Relaxed structures: R-3m BaGeF6(01-12) on R-3c RhF3(10-14)

1 cell of BaGeF6(01-12) on 1 of RhF3(10-14), with [01-1-1] along [1-210]; the film is strained by +0.5% and −1.2% in the plane and +0.3% along its normal. The learned potential PET-MAD placed the film on the substrate, for up to three pairs of terminations. DFT then relaxed up to 6 Å on each side of the interface, with the rest of the substrate held and the rest of the film rigid, and the same atoms of each slab alone.

The interface (6 Ba, 90 F, 6 Ge and 18 Rh atoms), relaxed in r2SCAN+rVV10:
120
Lattice="4.8371 0 0 0 7.1814 0 0 0 56" pbc="T T F"
F 3.458 3.339 6.834
F 1.373 6.931 6.835
F 3.995 0.888 7.834
F 0.84 4.48 7.842
Rh 4.827 2.695 7.941
Rh 0.005 6.284 7.941
F 3.208 5.518 8.849
F 1.623 1.928 8.85
F 4.05 3.053 9.704
F 0.783 6.637 9.705
F 3.25 0.527 10.582
Rh 2.425 2.324 10.594
F 1.585 4.117 10.583
Rh 2.41 5.914 10.593
F 0.801 1.615 11.474
F 4.035 5.208 11.474
F 3.21 2.725 12.381
F 1.627 6.316 12.381
F 4.001 0.201 13.243
Rh 0 1.996 13.243
F 0.836 3.792 13.243
Rh 0 5.587 13.243
F 1.627 1.267 14.105
F 3.21 4.858 14.105
F 4.046 2.393 15.014
F 0.791 5.983 15.014
Rh 2.419 1.663 15.876
F 1.583 3.459 15.876
Rh 2.419 5.254 15.876
F 3.254 7.05 15.876
F 0.791 0.934 16.738
F 4.046 4.525 16.738
F 3.21 2.06 17.648
F 1.627 5.651 17.648
Rh 0 1.331 18.509
F 0.836 3.126 18.509
Rh 0 4.922 18.509
F 4.001 6.717 18.509
F 1.627 0.602 19.371
F 3.21 4.192 19.371
F 4.046 1.727 20.281
F 0.791 5.318 20.281
Rh 2.419 0.998 21.142
F 1.583 2.793 21.142
Rh 2.419 4.589 21.142
F 3.254 6.384 21.142
F 0.791 0.269 22.004
F 4.046 3.86 22.004
F 3.21 1.395 22.914
F 1.627 4.985 22.914
Rh 0 0.665 23.775
F 0.836 2.461 23.775
Rh 0 4.256 23.775
F 4.001 6.052 23.775
F 3.21 3.527 24.637
F 1.627 7.118 24.637
F 4.035 1.046 25.538
F 0.793 4.652 25.55
Rh 2.412 0.335 26.416
Rh 2.415 3.917 26.407
F 3.235 5.716 26.356
F 1.578 2.128 26.465
F 4.027 3.1 27.256
F 0.731 6.921 27.269
F 1.584 4.354 28.145
F 3.194 0.67 28.19
F 3.983 5.361 28.833
Rh 4.782 3.596 28.993
Rh 0.019 7.11 29.076
F 0.767 1.786 29.357
F 3.264 2.79 29.885
F 1.65 6.656 29.958
F 0.71 4.333 30.727
F 4.158 6.817 31.067
F 3.278 4.444 31.802
Ba 2.118 1.791 31.911
Ge 4.744 5.331 32.113
F 1.339 6.349 32.474
F 0.697 4.037 33.088
F 4.617 1.644 33.362
F 4.018 5.983 33.609
F 2.618 0.794 34.541
F 3.007 3.246 34.47
Ge 3.974 1.861 35.06
Ba 1.633 5.493 35.126
F 0.196 0.544 35.645
F 0.418 2.999 35.623
F 4.065 5.495 36.521
F 3.282 1.883 36.737
F 2.164 4.256 37.577
F 2.151 6.708 37.588
Ba 0.913 1.896 38.173
Ge 3.332 5.486 38.173
F 4.517 4.268 38.758
F 4.499 6.716 38.767
F 3.381 1.904 39.609
F 2.598 5.474 39.825
F 1.48 0.665 40.665
F 1.467 3.118 40.676
Ge 2.648 1.895 41.261
Ba 0.229 5.486 41.261
F 3.833 0.677 41.846
F 3.815 3.125 41.855
F 2.697 5.495 42.697
F 1.913 1.883 42.913
F 0.813 4.232 43.768
F 0.785 6.71 43.784
Ge 1.963 5.48 44.334
Ba 4.391 1.892 44.429
F 3.142 4.257 44.923
F 3.106 6.728 44.939
F 2.018 1.911 45.918
F 1.261 5.46 46.013
F 0.107 0.634 46.86
F 0.08 3.131 46.883
Ba 3.733 5.479 47.339
Ge 1.265 1.889 47.582
F 2.353 0.526 48.054
F 2.325 3.265 48.078
F 0.432 1.867 49.106

The strained slab of R-3m BaGeF6(01-12) alone (6 Ba, 36 F and 6 Ge atoms), relaxed in r2SCAN+rVV10:
48
Lattice="4.8371 0 0 0 7.1814 0 0 0 32" pbc="T T F"
F 0.682 5.534 6.642
F 3.638 4.118 7.684
F 3.591 6.849 7.713
Ge 4.693 5.498 8.169
Ba 2.227 1.907 8.4
F 1.056 4.264 8.856
F 1.009 6.761 8.888
F 4.697 1.933 9.704
F 3.949 5.464 9.836
F 2.852 0.657 10.78
F 2.809 3.127 10.797
Ba 1.569 5.497 11.296
Ge 3.995 1.908 11.383
F 0.338 0.678 11.931
F 0.303 3.16 11.946
F 4.045 5.504 12.803
F 3.261 1.892 13.019
F 2.143 4.265 13.86
F 2.13 6.718 13.87
Ba 0.892 1.905 14.455
Ge 3.311 5.495 14.455
F 4.496 4.277 15.04
F 4.478 6.725 15.05
F 3.36 1.913 15.891
F 2.577 5.483 16.107
F 1.459 0.674 16.948
F 1.446 3.127 16.958
Ge 2.627 1.905 17.543
Ba 0.208 5.495 17.543
F 3.812 0.686 18.128
F 3.794 3.134 18.138
F 2.676 5.504 18.979
F 1.893 1.892 19.195
F 0.792 4.241 20.051
F 0.765 6.72 20.066
Ge 1.942 5.489 20.616
Ba 4.37 1.901 20.712
F 3.121 4.266 21.205
F 3.086 6.737 21.221
F 1.997 1.921 22.201
F 1.24 5.469 22.295
F 0.086 0.643 23.142
F 0.059 3.14 23.165
Ba 3.712 5.488 23.621
Ge 1.244 1.898 23.864
F 2.332 0.536 24.336
F 2.304 3.274 24.36
F 0.411 1.876 25.388

The interface (6 Ba, 90 F, 6 Ge and 18 Rh atoms), relaxed in r2SCAN+rVV10:
120
Lattice="4.8371 0 0 0 7.1814 0 0 0 57.6" pbc="T T F"
F 0.694 2.489 7.041
F 1.481 6.884 7.756
F 4.023 0.888 8.692
F 0.854 4.483 8.71
Rh 0.029 2.668 8.768
Rh 0.046 6.296 8.796
F 1.658 2.009 9.641
F 3.222 5.536 9.686
F 4.034 3.061 10.587
F 0.796 6.673 10.561
F 3.247 0.551 11.418
F 1.585 4.142 11.449
Rh 2.419 5.931 11.439
Rh 2.417 2.352 11.452
F 0.792 1.61 12.317
F 4.041 5.216 12.316
F 3.21 2.725 13.225
F 1.627 6.316 13.225
F 4.001 0.201 14.086
Rh 0 1.996 14.086
F 0.836 3.792 14.086
Rh 0 5.587 14.086
F 1.627 1.267 14.948
F 3.21 4.858 14.948
F 4.046 2.393 15.858
F 0.791 5.983 15.858
Rh 2.419 1.663 16.72
F 1.583 3.459 16.72
Rh 2.419 5.254 16.72
F 3.254 7.05 16.72
F 0.791 0.934 17.581
F 4.046 4.525 17.581
F 3.21 2.06 18.491
F 1.627 5.651 18.491
Rh 0 1.331 19.353
F 0.836 3.126 19.353
Rh 0 4.922 19.353
F 4.001 6.717 19.353
F 1.627 0.602 20.214
F 3.21 4.192 20.214
F 4.046 1.727 21.124
F 0.791 5.318 21.124
Rh 2.419 0.998 21.986
F 1.583 2.793 21.986
Rh 2.419 4.589 21.986
F 3.254 6.384 21.986
F 0.791 0.269 22.847
F 4.046 3.86 22.847
F 3.21 1.395 23.757
F 1.627 4.985 23.757
Rh 0 0.665 24.619
F 0.836 2.461 24.619
Rh 0 4.256 24.619
F 4.001 6.052 24.619
F 3.21 3.527 25.481
F 1.627 7.118 25.481
F 4.04 1.045 26.389
F 0.796 4.641 26.392
F 1.585 2.104 27.225
Rh 2.418 3.891 27.245
Rh 2.415 0.315 27.263
F 3.24 5.693 27.272
F 4.104 3.19 27.997
F 0.785 6.745 28.103
F 3.218 0.772 29.01
F 1.667 4.138 29.088
Rh 4.782 3.547 29.83
F 0.832 1.758 29.89
F 3.987 5.354 29.882
Rh 0.028 7.141 29.877
F 1.589 6.404 30.65
F 4.055 0.394 31.671
F 0.29 3.779 31.714
F 1.25 1.5 32.864
F 0.817 6.117 33.082
Ge 4.795 0.436 33.399
Ba 2.408 4.098 33.366
F 3.744 1.839 33.788
F 3.389 6.593 33.944
F 4.707 4.136 34.82
F 0.532 0.463 35.115
F 1.747 2.841 35.839
F 1.799 5.31 35.893
Ba 2.983 0.502 36.453
Ge 0.607 4.094 36.463
F 4.272 2.852 37.027
F 4.3 5.342 37.063
F 0.55 0.496 37.898
F 1.333 4.066 38.114
F 2.464 1.71 38.965
F 2.451 6.439 38.954
Ge 1.283 0.488 39.55
Ba 3.702 4.079 39.55
F 0.116 1.717 40.144
F 0.098 6.45 40.134
F 1.234 4.087 40.986
F 2.018 0.475 41.202
F 3.135 2.848 42.042
F 3.148 5.301 42.053
Ba 4.386 0.488 42.638
Ge 1.968 4.078 42.638
F 0.782 2.86 43.222
F 0.8 5.308 43.232
F 1.918 0.496 44.074
F 2.702 4.066 44.29
F 3.802 6.415 45.145
F 3.83 1.712 45.16
Ge 2.652 0.482 45.711
Ba 0.224 4.075 45.806
F 1.509 1.729 46.315
F 1.473 6.439 46.299
F 2.597 4.094 47.295
F 3.354 0.461 47.389
F 4.509 2.817 48.237
F 4.535 5.314 48.26
Ba 0.882 0.48 48.716
Ge 3.35 4.072 48.959
F 2.262 2.709 49.431
F 2.29 5.448 49.454
F 4.184 4.049 50.482

The interface (6 Ba, 90 F, 6 Ge and 18 Rh atoms), relaxed in r2SCAN+rVV10:
120
Lattice="4.8371 0 0 0 7.1814 0 0 0 57.6" pbc="T T F"
F 0.785 2.162 7.081
F 4.013 5.749 7.09
F 3.984 0.779 8.68
Rh 0.007 2.562 8.724
F 0.839 4.372 8.677
Rh 4.819 6.154 8.721
F 1.643 1.957 9.62
F 3.193 5.538 9.623
F 3.989 3.077 10.503
F 0.849 6.67 10.497
F 3.252 0.557 11.406
Rh 2.408 2.35 11.416
F 1.583 4.148 11.403
Rh 2.428 5.941 11.415
F 0.787 1.609 12.281
F 4.048 5.204 12.282
F 3.21 2.725 13.186
F 1.627 6.316 13.186
F 4.001 0.201 14.048
Rh 0 1.996 14.048
F 0.836 3.792 14.048
Rh 0 5.587 14.048
F 1.627 1.267 14.909
F 3.21 4.858 14.909
F 4.046 2.393 15.819
F 0.791 5.983 15.819
Rh 2.419 1.663 16.681
F 1.583 3.459 16.681
Rh 2.419 5.254 16.681
F 3.254 7.05 16.681
F 0.791 0.934 17.542
F 4.046 4.525 17.542
F 3.21 2.06 18.452
F 1.627 5.651 18.452
Rh 0 1.331 19.314
F 0.836 3.126 19.314
Rh 0 4.922 19.314
F 4.001 6.717 19.314
F 1.627 0.602 20.175
F 3.21 4.192 20.175
F 4.046 1.727 21.085
F 0.791 5.318 21.085
Rh 2.419 0.998 21.947
F 1.583 2.793 21.947
Rh 2.419 4.589 21.947
F 3.254 6.384 21.947
F 0.791 0.269 22.808
F 4.046 3.86 22.808
F 3.21 1.395 23.718
F 1.627 4.985 23.718
Rh 0 0.665 24.58
F 0.836 2.461 24.58
Rh 0 4.256 24.58
F 4.001 6.052 24.58
F 3.21 3.527 25.442
F 1.627 7.118 25.442
F 4.033 1.059 26.345
F 0.798 4.657 26.333
Rh 2.398 0.341 27.209
F 1.553 2.13 27.233
Rh 2.4 3.914 27.217
F 3.224 5.72 27.176
F 0.744 6.877 28.047
F 3.903 3.099 28.252
F 1.505 4.424 28.876
F 3.092 0.704 29.043
F 3.893 5.482 29.722
Rh 4.75 0.077 29.833
Rh 4.828 3.771 29.955
F 0.778 1.899 30.071
F 0.885 4.805 31.307
F 3.607 3.118 31.404
F 3.937 0.194 31.566
F 1.96 2.161 32.92
F 2.648 4.783 33.012
Ge 3.34 3.191 33.308
Ba 0.948 6.699 33.39
F 4.323 1.751 33.692
F 0.003 4.11 33.787
F 3.506 6.652 34.818
F 2.824 3.246 35.051
F 1.63 0.803 35.821
F 1.542 5.511 35.871
Ba 0.357 3.132 36.397
Ge 2.75 6.714 36.448
F 3.92 0.776 37.013
F 3.888 5.464 37.049
F 2.794 3.158 37.87
F 2.011 6.728 38.086
F 0.893 1.92 38.926
F 0.88 4.372 38.937
Ge 2.061 3.15 39.522
Ba 4.479 6.741 39.522
F 3.246 1.931 40.106
F 3.228 4.379 40.116
F 2.11 6.749 40.958
F 1.326 3.138 41.174
F 0.196 0.781 42.025
F 0.209 5.51 42.014
Ba 3.795 3.15 42.61
Ge 1.376 6.741 42.61
F 2.544 0.789 43.204
F 2.562 5.522 43.194
F 1.426 3.158 44.045
F 0.642 6.728 44.262
F 4.379 1.895 45.117
F 4.351 4.374 45.132
Ge 0.692 3.144 45.682
Ba 3.12 6.737 45.778
F 1.871 1.92 46.271
F 1.835 4.392 46.287
F 0.747 6.756 47.267
F 4.827 3.124 47.361
F 3.646 0.795 48.231
F 3.672 5.479 48.209
Ba 2.462 3.143 48.687
Ge 4.831 6.734 48.931
F 1.054 0.928 49.426
F 1.082 5.372 49.403
F 3.997 6.712 50.454
